Relaxed structures from a DFT study of the aqueous equilibrium [Sn(HO2)2(OH)4]²⁻ + H2O2 ⇌ [Sn(HO2)3(OH)3]²⁻ + H2O; ligand, in any protonation state: peroxide

They can include metastable forms and fragments. Learned potentials proposed many of the starting structures.

A dissolved species (6 H, 9 O and 1 Sn atoms, charge -2, singlet), relaxed in B3LYP-D4 in a continuum of water:
16
pbc="F F F"
Sn -0.495 0.218 0.102
O 0.05 0.218 2.151
O 1.272 0.978 2.424
O 1.399 1.208 -0.202
O 2.463 0.296 -0.615
O 0.696 -1.58 -0.067
O 0.477 -2.262 -1.341
O -2.208 -0.778 0.625
O -1.374 2.063 0.125
O -0.722 0.015 -1.952
H 1.57 1.216 1.503
H 2.041 -0.59 -0.435
H 0.012 -1.552 -1.863
H -2.033 -1.73 0.686
H -1.49 2.361 1.04
H -1.658 -0.082 -2.183

A dissolved species (6 H, 9 O and 1 Sn atoms, charge -2, singlet), relaxed in B3LYP-D4 in a continuum of water:
16
pbc="F F F"
Sn -0.426 0.159 0.115
O 0.27 0.122 2.118
O 1.499 0.897 2.303
O 1.52 0.985 -0.334
O 2.489 -0.03 -0.745
O 0.582 -1.731 -0.112
O 0.222 -2.399 -1.361
O -2.124 -0.804 0.743
O -1.132 2.081 0.19
O -0.816 -0.026 -1.915
H 1.773 1.064 1.36
H 1.989 -0.87 -0.545
H -0.213 -1.655 -1.861
H -2.786 -0.153 1.022
H -1.075 2.415 1.099
H -1.772 -0.056 -2.077

A dissolved species (6 H, 9 O and 1 Sn atoms, charge -2, singlet), relaxed in B3LYP-D4 in a continuum of water:
16
pbc="F F F"
Sn -0.465 0.206 0.041
O 0.33 0.074 2
O 1.523 0.877 2.227
O 1.416 0.913 -0.683
O 2.467 0.016 -0.202
O 0.494 -1.729 -0.223
O 0.323 -2.238 -1.585
O -2.145 -0.734 0.768
O -1.178 2.127 0.162
O -1.047 0.002 -1.945
H 2.133 0.557 1.52
H 1.999 -0.865 -0.248
H -0.238 -1.523 -1.995
H -2.733 -0.079 1.174
H -0.875 2.541 0.985
H -2.004 -0.144 -1.996

A dissolved species (6 H, 9 O and 1 Sn atoms, charge -2, singlet), relaxed in B3LYP-D4 in a continuum of water:
16
pbc="F F F"
Sn -0.538 0.172 0.084
O 0.252 -0.01 2.042
O 1.461 0.762 2.29
O 1.355 0.895 -0.607
O 2.397 -0.037 -0.17
O 0.402 -1.764 -0.222
O 0.191 -2.26 -1.582
O -2.208 -0.792 0.789
O -1.241 2.093 0.242
O -1.208 -0.022 -1.876
H 2.064 0.454 1.573
H 1.917 -0.909 -0.245
H -0.371 -1.536 -1.973
H -2.864 -0.138 1.075
H -0.886 2.512 1.042
H -0.723 0.58 -2.461

A dissolved species (6 H, 9 O and 1 Sn atoms, charge -2, singlet), relaxed in B3LYP-D4 in a continuum of water:
16
pbc="F F F"
Sn 0.281 0.236 0.369
O -1.182 1.075 1.648
O -2.544 0.934 1.128
O 0.35 -1.612 1.406
O -0.191 -2.704 0.596
O 0.159 2.066 -0.686
O 0.962 2.071 -1.912
O -1.362 -0.658 -0.615
O 1.653 -0.338 -1.089
O 1.692 0.975 1.654
H -2.408 0.301 0.373
H -0.816 -2.218 0
H -1.363 -0.475 -1.566
H 1.384 1.17 -1.879
H 1.31 -1.08 -1.61
H 2.074 0.258 2.183

A dissolved species (6 H, 9 O and 1 Sn atoms, charge -2, singlet), relaxed in B3LYP-D4 in a continuum of water:
16
pbc="F F F"
Sn -0.347 -0.163 -0.045
O -1.007 -0.75 1.887
O -0.718 -2.158 2.17
O 0.208 0.475 -1.987
O 1.635 0.694 -2.164
O 1.52 0.524 0.737
O 1.695 1.914 0.314
O -2.094 -0.712 -0.971
O -0.957 1.756 0.517
O 0.481 -2.071 -0.185
H -0.169 -2.413 1.38
H 1.845 1.335 -1.446
H -2.79 -0.818 -0.305
H 0.768 2.258 0.415
H -1.518 2.151 -0.168
H 1.449 -2.021 -0.149

A dissolved species (6 H, 9 O and 1 Sn atoms, charge -2, singlet), relaxed in B3LYP-D4 in a continuum of water:
16
pbc="F F F"
Sn -0.084 -0.246 -0.109
O -1.483 -1.104 1.221
O -0.857 -1.477 2.492
O 1.317 0.617 -1.451
O 0.598 1.274 -2.545
O 1.209 -0.034 1.594
O 1.1 1.284 2.217
O -1.42 -0.334 -1.688
O -0.797 1.642 0.427
O 0.77 -2.1 -0.358
H 0.009 -0.989 2.45
H -0.235 0.741 -2.593
H -1.42 -1.225 -2.073
H 0.37 1.696 1.674
H -0.567 2.293 -0.254
H 1.489 -2.038 -1.005

A dissolved species (6 H, 9 O and 1 Sn atoms, charge -2, singlet), relaxed in B3LYP-D4 in a continuum of water:
16
pbc="F F F"
Sn -0.113 -0.158 -0.058
O -1.395 -0.752 1.512
O -0.657 -0.893 2.77
O 1.148 0.51 -1.63
O 0.778 -0.139 -2.889
O 1.256 0.481 1.471
O 1.055 1.876 1.862
O -1.489 -0.678 -1.513
O -0.894 1.77 0.101
O 0.822 -1.989 0.054
H 0.17 -0.375 2.587
H -0.164 -0.396 -2.719
H -1.649 -1.635 -1.513
H 0.292 2.135 1.273
H -0.7 2.266 -0.71
H 1.54 -2.024 -0.597

A dissolved species (6 H, 9 O and 1 Sn atoms, charge -2, singlet), relaxed in B3LYP-D4 in a continuum of water:
16
pbc="F F F"
Sn 0.244 0.459 -0.093
O -1.143 0.445 -1.7
O -2.488 0.759 -1.25
O -0.603 -1.371 0.714
O -0.178 -2.548 -0.043
O 1.658 0.283 1.484
O 1.381 -0.847 2.376
O -1.05 1.477 1.136
O 1.311 2.087 -0.746
O 1.315 -0.811 -1.356
H -2.858 -0.118 -1.043
H 0.587 -1.261 1.936
H 0.497 -2.15 -0.661
H -1.897 1.521 0.661
H 0.975 2.889 -0.318
H 2.249 -0.815 -1.097

A dissolved species (6 H, 9 O and 1 Sn atoms, charge -2, singlet), relaxed in B3LYP-D4 in a continuum of water:
16
pbc="F F F"
Sn -0.205 0.59 -0.351
O 0.657 1.321 1.458
O 0.454 0.333 2.521
O 1.223 -1.047 -0.298
O 1.227 -1.865 0.907
O -0.94 -0.456 -2.046
O -0.69 -1.893 -1.927
O -1.542 -0.351 0.946
O 1.185 1.657 -1.433
O -1.567 2.097 -0.609
H -0.448 -0.016 2.28
H 0.14 -1.898 -1.381
H 1.181 -1.201 1.631
H -1.558 -1.31 0.803
H 2.044 1.21 -1.399
H -1.163 2.828 -1.1

A dissolved species (6 H, 9 O and 1 Sn atoms, charge -2, singlet), relaxed in B3LYP-D4 in a continuum of water:
16
pbc="F F F"
Sn 0.487 0.174 -0.384
O 0.354 2.2 0.239
O -0.47 2.359 1.439
O 0.494 -1.916 -0.779
O -0.862 -2.435 -0.597
O -1.444 -0.886 1.782
O -0.138 -0.261 1.648
O -1.47 0.101 -1.101
O 1.077 0.777 -2.254
O 2.416 -0.07 0.303
H -1.364 -1.673 1.202
H -0.461 1.437 1.811
H -1.402 -1.681 -0.955
H -2.102 0.347 -0.408
H 2.042 0.729 -2.321
H 2.843 0.797 0.375

A dissolved species with 12 outer waters (30 H, 21 O and 1 Sn atoms, charge -2, singlet), relaxed in B3LYP-D4 in a continuum of water:
52
pbc="F F F"
Sn -0.115 -0.351 0.209
O 0.287 0.37 2.186
O 1.559 1.062 2.339
O 1.746 0.63 -0.258
O 2.879 -0.265 -0.421
O 1.214 -2.007 0.584
O 1.026 -3.084 -0.378
O -1.79 -1.227 0.98
O -1.043 1.385 -0.363
O -0.317 -1.194 -1.666
H 1.879 1.09 1.398
H 2.512 -1.112 -0.04
H 0.524 -2.616 -1.099
H -1.636 -2.097 1.418
H -1.163 1.983 0.397
H -1.263 -1.401 -1.811
O 2.101 3.056 -1.46
H 1.27 3.03 -1.991
H 2.063 2.191 -0.984
O -3.718 1.134 -0.925
H -3.956 0.967 0.012
H -2.738 1.251 -0.854
O 0.181 -1.056 4.46
H 0.167 -0.515 3.626
H -0.752 -1.174 4.694
O -3.683 0.502 1.879
H -3.031 -0.192 1.603
H -3.103 1.236 2.167
O 0.672 0.131 -3.81
H 0.293 -0.379 -3.047
H 1.645 0.081 -3.657
O 3.379 -0.081 -3.159
H 3.712 0.843 -3.229
H 3.233 -0.215 -2.196
O -3.204 -1.633 -1.356
H -3.511 -0.702 -1.411
H -2.787 -1.646 -0.462
O 4.137 2.607 -3.199
H 3.925 3.043 -4.038
H 3.39 2.845 -2.587
O -1.572 2.335 2.417
H -1.371 3.001 3.09
H -0.859 1.65 2.488
O 1.022 -3.265 2.983
H 1.169 -2.8 2.121
H 0.78 -2.538 3.601
O -1.537 -3.75 2.152
H -0.621 -3.681 2.525
H -2.119 -3.814 2.924
O -0.303 2.51 -2.749
H 0.049 1.714 -3.217
H -0.623 2.144 -1.888
